Relaxed structures: P63/mmc TaS2(0001) on I41/a CaMoO4(101)

10 cells of TaS2(0001) on 3 of CaMoO4(101), with [11-20] along [11-1]; the film is strained by +4.4% and −2.5% in the plane and −0.6% along its normal. The learned potential PET-MAD placed the film on the substrate, for up to three pairs of terminations. DFT then relaxed up to 6 Å on each side of the interface, with the rest of the substrate held and the rest of the film rigid, and the same atoms of each slab alone.

The interface (24 Ca, 24 Mo, 96 O, 40 S and 20 Ta atoms), relaxed in r2SCAN+rVV10:
204
Lattice="-2.6046 6.2236 0 -13.023 -6.2236 0 0 0 43.2" pbc="T T F"
O -11.495 -0.544 6.83
O -6.285 -0.544 6.83
O -3.681 5.68 6.83
O -9.799 -2.79 7.235
O -7.194 3.433 7.235
O -1.985 3.433 7.235
Ca -12.971 1.229 7.256
Ca -7.762 1.229 7.256
Ca -2.553 1.229 7.256
O -12.321 -3.712 7.747
O -9.716 2.511 7.747
O -4.507 2.511 7.747
Mo -10.457 -1.352 7.998
Mo -5.248 -1.352 7.998
Mo -2.643 4.871 7.998
O -14.273 -0.278 8.338
O -9.064 -0.278 8.338
O -3.855 -0.278 8.338
O -11.666 1.038 9.082
O -6.457 1.038 9.082
O -1.248 1.038 9.082
Mo -13.011 -3.948 9.339
Mo -10.407 2.276 9.339
Mo -5.198 2.276 9.339
O -11.292 -1.74 9.54
O -6.082 -1.74 9.54
O -3.478 4.484 9.54
O -13.846 -2.554 10.063
O -8.637 -2.554 10.063
O -6.033 3.67 10.063
O -11.703 -4.505 10.41
O -9.098 1.719 10.41
O -3.889 1.719 10.41
Ca -13.031 -0.345 10.498
Ca -7.822 -0.345 10.498
Ca -2.613 -0.345 10.498
Ca -10.423 -2.868 11.653
O -11.675 1.324 11.742
O -6.466 1.324 11.742
O -1.257 1.324 11.742
Ca -7.818 3.356 11.653
Ca -2.609 3.356 11.653
O -14.828 -0.634 12.117
O -9.619 -0.634 12.117
O -4.41 -0.634 12.117
O -12.224 -1.442 12.49
O -7.015 -1.442 12.49
O -4.41 4.781 12.49
Mo -13.023 -5.45 12.858
Mo -10.418 0.773 12.858
Mo -5.209 0.773 12.858
O -11.761 -4.237 13.179
O -9.156 1.987 13.179
O -3.947 1.987 13.179
O -14.285 -3.007 13.72
O -9.076 -3.007 13.72
O -6.471 3.217 13.72
Mo -13.023 -1.793 14.041
Mo -7.814 -1.793 14.041
Mo -5.209 4.43 14.041
O -11.217 0.422 14.409
O -6.008 0.422 14.409
O -0.799 0.422 14.409
O -13.822 -0.386 14.782
O -8.613 -0.386 14.782
O -3.404 -0.386 14.782
Ca -10.418 -4.36 15.223
O -11.761 -2.338 15.172
O -6.552 -2.338 15.172
Ca -7.814 1.863 15.223
Ca -2.605 1.863 15.223
O -3.947 3.886 15.172
Ca -10.418 -0.703 16.406
Ca -5.209 -0.703 16.406
Ca -2.605 5.52 16.406
O -14.285 -2.725 16.458
O -9.076 -2.725 16.458
O -6.471 3.498 16.458
O -12.224 -4.677 16.848
O -9.619 1.546 16.848
O -4.41 1.546 16.848
O -12.224 0.738 17.221
O -7.015 0.738 17.221
O -1.805 0.738 17.221
Mo -13.023 -3.27 17.589
Mo -7.814 -3.27 17.589
Mo -5.209 2.953 17.589
O -11.761 -2.057 17.91
O -6.552 -2.056 17.91
O -3.947 4.167 17.91
O -14.285 -0.827 18.451
O -9.076 -0.827 18.451
O -3.866 -0.827 18.451
Mo -13.023 0.387 18.772
Mo -7.814 0.387 18.772
Mo -2.605 0.387 18.772
O -13.822 -3.621 19.14
O -8.613 -3.621 19.14
O -6.008 2.603 19.14
O -11.217 -4.43 19.513
O -8.613 1.794 19.513
O -3.404 1.794 19.513
O -11.762 -0.165 19.887
O -6.562 -0.167 19.897
O -1.348 -0.162 19.892
Ca -10.414 -2.189 19.975
Ca -5.197 -2.187 19.974
Ca -2.604 4.04 19.956
Ca -13.022 -4.712 21.121
Ca -10.406 1.501 21.122
Ca -5.198 1.507 21.13
O -14.33 -0.538 21.19
O -9.113 -0.549 21.225
O -3.893 -0.537 21.204
O -12.196 -2.504 21.589
O -6.978 -2.509 21.578
O -4.384 3.729 21.574
O -9.554 -3.329 22.038
O -6.95 2.904 22.045
O -1.758 2.94 21.984
Mo -13.049 -1.103 22.287
Mo -7.799 -1.103 22.296
Mo -2.598 -1.084 22.297
O -11.787 0.132 22.55
O -6.536 0.128 22.57
O -1.352 0.168 22.567
O -11.777 -4.795 23.269
O -9.152 1.434 23.277
O -3.951 1.456 23.275
Mo -2.607 2.614 23.527
Mo -10.384 -3.714 23.576
Mo -7.776 2.539 23.59
O -8.502 -1.37 23.876
O -13.766 -1.349 23.866
O -3.335 -1.332 23.863
O -3.314 4.057 24.248
O -11.033 -2.284 24.362
O -5.838 -2.252 24.36
Ca -10.444 -0.081 24.373
Ca -5.239 -0.038 24.443
Ca -0.073 0.013 24.442
O -11.936 1.709 24.743
O -1.506 1.915 24.7
O -6.712 1.761 24.759
S -8.971 -3.371 27.303
S -12.388 -2.788 27.28
S -3.514 -1.549 27.303
S -6.915 -0.923 27.254
S -10.297 -0.275 27.343
S -13.691 0.293 27.281
S -4.769 1.546 27.28
S -8.224 2.204 27.297
S -2.7 4.039 27.288
S -1.395 0.872 27.365
Ta -7.125 -2.787 28.843
Ta -10.556 -2.261 28.84
Ta -5.123 -0.326 28.833
Ta -8.388 0.327 28.838
Ta -11.929 0.993 28.84
Ta -2.958 2.195 28.847
Ta -6.345 2.755 28.822
Ta -12.55 -4.642 28.86
Ta -13.913 -1.609 28.857
Ta -4.257 5.194 28.874
S -10.287 -0.284 30.319
S -8.966 -3.394 30.405
S -12.371 -2.781 30.425
S -3.537 -1.556 30.368
S -6.908 -0.924 30.407
S -13.676 0.293 30.399
S -1.416 0.907 30.372
S -4.793 1.547 30.367
S -8.204 2.2 30.387
S -2.705 4.035 30.43
S -10.845 -3.978 33.385
S -5.376 -2.111 33.385
S -8.761 -1.489 33.385
S -12.148 -0.867 33.385
S -3.292 0.378 33.385
S -6.678 1 33.385
S -10.064 1.623 33.385
S -1.208 2.867 33.385
S -4.594 3.49 33.385
S -2.511 5.979 33.385
Ta -12.679 -4.578 34.92
Ta -7.209 -2.711 34.92
Ta -10.595 -2.088 34.92
Ta -13.981 -1.466 34.92
Ta -5.125 -0.221 34.92
Ta -8.511 0.401 34.92
Ta -11.897 1.023 34.92
Ta -3.042 2.268 34.92
Ta -6.428 2.89 34.92
Ta -4.344 5.38 34.92
S -10.84 -3.976 36.469
S -5.37 -2.109 36.469
S -8.756 -1.487 36.469
S -12.142 -0.864 36.469
S -3.287 0.381 36.469
S -6.673 1.003 36.469
S -10.059 1.625 36.469
S -1.203 2.87 36.469
S -4.589 3.492 36.469
S -2.505 5.982 36.469

The strained slab of P63/mmc TaS2(0001) alone (40 S and 20 Ta atoms), relaxed in r2SCAN+rVV10:
60
Lattice="-2.6046 6.2236 0 -13.023 -6.2236 0 0 0 22.4" pbc="T T F"
S -8.987 -3.381 6.623
S -12.374 -2.759 6.623
S -3.518 -1.514 6.622
S -6.903 -0.892 6.623
S -10.29 -0.27 6.623
S -13.675 0.353 6.622
S -1.433 0.976 6.623
S -4.821 1.598 6.622
S -8.206 2.22 6.623
S -2.736 4.087 6.624
Ta -12.618 -4.641 8.171
Ta -7.151 -2.774 8.171
Ta -10.538 -2.153 8.171
Ta -13.922 -1.528 8.171
Ta -5.066 -0.284 8.171
Ta -8.453 0.338 8.171
Ta -11.84 0.96 8.171
Ta -2.985 2.204 8.171
Ta -6.369 2.827 8.171
Ta -4.287 5.317 8.171
S -8.988 -3.379 9.711
S -12.374 -2.757 9.711
S -3.518 -1.513 9.711
S -6.904 -0.89 9.711
S -10.29 -0.268 9.71
S -13.676 0.354 9.712
S -1.434 0.978 9.71
S -4.821 1.6 9.712
S -8.206 2.222 9.711
S -2.737 4.089 9.71
S -10.848 -3.879 12.673
S -14.234 -3.256 12.673
S -5.379 -2.012 12.673
S -8.764 -1.389 12.673
S -12.15 -0.767 12.673
S -15.536 -0.144 12.673
S -3.295 0.478 12.673
S -6.681 1.1 12.673
S -10.067 1.723 12.673
S -4.597 3.59 12.673
Ta -12.682 -4.478 14.209
Ta -7.212 -2.611 14.209
Ta -10.598 -1.989 14.209
Ta -13.984 -1.366 14.209
Ta -1.742 -0.744 14.209
Ta -5.128 -0.122 14.209
Ta -8.514 0.501 14.209
Ta -11.9 1.123 14.209
Ta -3.045 2.368 14.209
Ta -6.431 2.99 14.209
S -10.843 -3.876 15.757
S -14.229 -3.254 15.757
S -5.373 -2.009 15.757
S -8.759 -1.387 15.757
S -12.145 -0.765 15.757
S -15.531 -0.142 15.757
S -3.29 0.48 15.757
S -6.676 1.103 15.757
S -10.062 1.725 15.757
S -4.592 3.592 15.757
